Relaxed structures: Fm-3m ScS(100) on P213 CoSi(110)

6 cells of ScS(100) on 3 of CoSi(110), with [011] along [1-11]; the film is strained by +3.0% and −2.9% in the plane and +0.2% along its normal. The learned potential PET-MAD placed the film on the substrate, for up to three pairs of terminations. DFT then relaxed up to 6 Å on each side of the interface, with the rest of the substrate held and the rest of the film rigid, and the same atoms of each slab alone.

The interface (48 Co, 30 S, 30 Sc and 48 Si atoms), relaxed in r2SCAN+rVV10:
156
Lattice="4.3759 6.1884 0 -8.7518 6.1884 0 0 0 38.4" pbc="T T F"
Si -6.101 6.063 6.814
Si -1.725 6.063 6.814
Si 2.651 6.063 6.814
Si -2.636 3.649 7.372
Si 1.74 3.649 7.372
Co -3.891 5.526 7.388
Co 0.485 5.526 7.388
Si -2.636 9.838 7.372
Co -3.891 11.714 7.388
Co -0.487 3.165 8.031
Co -4.863 9.353 8.031
Co -0.487 9.353 8.031
Co -7.006 7.715 8.202
Co -2.63 7.715 8.202
Co 1.746 7.715 8.202
Si -0.402 1.011 8.707
Si -4.778 7.2 8.707
Si -0.402 7.2 8.707
Co -6.1 5.308 8.949
Co -1.724 5.308 8.949
Co 2.652 5.308 8.949
Si -3.966 4.651 9.46
Si 0.41 4.651 9.46
Si -3.966 10.839 9.46
Si -1.781 3.07 9.824
Si -6.157 9.258 9.824
Si -1.781 9.258 9.824
Co 0.465 2.43 10.42
Si -6.975 6.781 10.396
Si -2.599 6.781 10.396
Si 1.777 6.781 10.396
Co -3.911 8.618 10.42
Co 0.465 8.618 10.42
Co -4.842 6.191 11.068
Co -0.467 6.191 11.068
Co 3.909 6.191 11.068
Co -2.65 4.641 11.316
Co 1.726 4.641 11.316
Co -2.649 10.829 11.316
Si -4.786 4.063 11.942
Si -0.41 4.063 11.942
Si -4.786 10.252 11.942
Co -1.725 2.203 11.955
Co -6.1 8.391 11.955
Co -1.724 8.391 11.955
Si 0.41 1.547 12.519
Si -3.966 7.736 12.519
Si 0.41 7.736 12.519
Si -6.154 6.188 12.907
Si -1.778 6.188 12.907
Si 2.598 6.188 12.907
Si -2.607 3.671 13.511
Si 1.766 3.667 13.503
Co -3.914 5.538 13.505
Co 0.457 5.542 13.501
Si -2.604 9.858 13.503
Co -3.922 11.727 13.495
Co -0.474 3.093 14.12
Co -4.836 9.274 14.115
Co -0.456 9.284 14.121
Co -7.033 7.726 14.387
Co -2.651 7.725 14.389
Co 1.716 7.727 14.399
Si -0.427 0.957 15.036
Co -6.111 5.298 15.045
Co 2.634 5.296 15.049
Si -4.79 7.143 15.04
Co -1.73 5.308 15.071
Si -0.419 7.15 15.057
Si -3.984 4.666 15.648
Si 0.385 4.656 15.613
Si -3.987 10.847 15.611
Si -1.792 3.103 16.003
Si -6.151 9.27 15.973
Si -1.77 9.289 15.974
Co 0.44 2.444 16.502
Co -3.902 8.632 16.501
Co 0.449 8.625 16.526
Si -6.977 6.732 16.677
Si -2.589 6.716 16.721
Si 1.783 6.723 16.715
Co -4.838 6.226 17.277
Co 3.935 6.185 17.266
Co 1.65 4.56 17.434
Co -0.427 6.216 17.387
Co -2.706 10.757 17.448
Co -2.727 4.568 17.488
Co -1.721 2.169 18.138
Si -0.475 4.071 18.117
Co -6.104 8.4 18.058
Co -1.714 8.379 18.088
Si -4.861 4.156 18.248
Si -4.813 10.282 18.172
Si 0.447 1.66 18.594
Si -3.963 7.859 18.607
Si 0.468 7.963 18.645
Sc 1.679 5.604 19.65
Sc -6.786 5.858 19.623
Sc -1.862 7.322 20.448
Sc -1.081 2.294 20.824
Sc -4.86 9.368 21.036
Sc -4.152 4.198 21.083
S 3.829 5.897 21.138
S 1.363 3.241 21.197
S -1.665 4.823 21.192
S -4.601 6.752 21.197
S -2.294 9.841 21.236
S 0.664 7.753 21.268
S -1.2 2.251 23.692
Sc 1.347 2.817 23.653
S -4.127 4.283 23.745
Sc -1.574 4.836 23.731
Sc 3.552 5.843 23.68
Sc -4.512 6.855 23.722
S -1.951 7.394 23.731
S -4.852 9.451 23.729
S 0.987 5.363 23.811
S -7.051 6.39 23.774
Sc 0.615 7.905 23.789
Sc -2.305 9.988 23.757
Sc -1.212 2.244 26.366
S 1.341 2.759 26.366
Sc -4.129 4.306 26.366
S -1.576 4.822 26.366
Sc 0.976 5.338 26.366
S 3.529 5.854 26.366
Sc -7.046 6.369 26.366
S -4.494 6.885 26.366
Sc -1.941 7.401 26.366
S 0.612 7.916 26.366
Sc -4.858 9.463 26.366
S -2.306 9.979 26.366
S -1.215 2.238 28.909
S -4.133 4.301 28.909
S 0.973 5.332 28.909
S -7.05 6.364 28.909
S -1.945 7.395 28.909
S -4.862 9.458 28.909
Sc 1.339 2.754 28.992
Sc -1.579 4.817 28.992
Sc 3.527 5.848 28.992
Sc -4.496 6.88 28.992
Sc 0.61 7.911 28.992
Sc -2.308 9.974 28.992
Sc -1.216 2.239 31.371
Sc -4.134 4.302 31.371
Sc 0.972 5.333 31.371
Sc -7.051 6.364 31.371
Sc -1.946 7.396 31.371
Sc -4.863 9.459 31.371
S 1.336 2.754 31.673
S -1.581 4.817 31.673
S 3.524 5.849 31.673
S -4.498 6.88 31.673
S 0.607 7.911 31.673
S -2.31 9.974 31.673

The strained slab of Fm-3m ScS(100) alone (30 S and 30 Sc atoms), relaxed in r2SCAN+rVV10:
60
Lattice="4.3759 6.1884 0 -8.7518 6.1884 0 0 0 24" pbc="T T F"
S 1.282 2.746 6.654
S -1.635 4.809 6.654
S 3.471 5.84 6.654
S -4.552 6.872 6.654
S 0.553 7.903 6.654
S -2.364 9.966 6.654
Sc -1.27 2.231 7.001
Sc -4.187 4.293 7.001
Sc 0.918 5.325 7.001
Sc -7.105 6.356 7.001
Sc -1.999 7.388 7.001
Sc -4.917 9.45 7.001
Sc 1.285 2.747 9.351
Sc -1.633 4.81 9.351
Sc 3.472 5.841 9.351
Sc -4.55 6.873 9.351
Sc 0.555 7.904 9.351
Sc -2.362 9.967 9.351
S -1.268 2.232 9.461
S -4.185 4.294 9.461
S 0.92 5.326 9.461
S -7.103 6.357 9.461
S -1.998 7.389 9.461
S -4.915 9.451 9.461
Sc -1.267 2.234 12.003
S 1.286 2.75 12.003
Sc -4.184 4.297 12.003
S -1.632 4.813 12.003
Sc 0.921 5.329 12.003
S 3.474 5.844 12.003
Sc -7.101 6.36 12.003
S -4.549 6.876 12.003
Sc -1.996 7.391 12.003
S 0.556 7.907 12.003
Sc -4.914 9.454 12.003
S -2.361 9.97 12.003
S -1.271 2.229 14.546
S -4.188 4.292 14.546
S 0.917 5.323 14.546
S -7.105 6.354 14.546
S -2 7.386 14.546
S -4.917 9.449 14.546
Sc 1.283 2.745 14.629
Sc -1.634 4.808 14.629
Sc 3.471 5.839 14.629
Sc -4.551 6.87 14.629
Sc 0.554 7.902 14.629
Sc -2.363 9.965 14.629
Sc -1.272 2.23 17.007
Sc -4.189 4.293 17.007
Sc 0.916 5.324 17.007
Sc -7.106 6.355 17.007
Sc -2.001 7.387 17.007
Sc -4.918 9.45 17.007
S 1.281 2.745 17.31
S -1.636 4.808 17.31
S 3.469 5.839 17.31
S -4.554 6.871 17.31
S 0.552 7.902 17.31
S -2.366 9.965 17.31
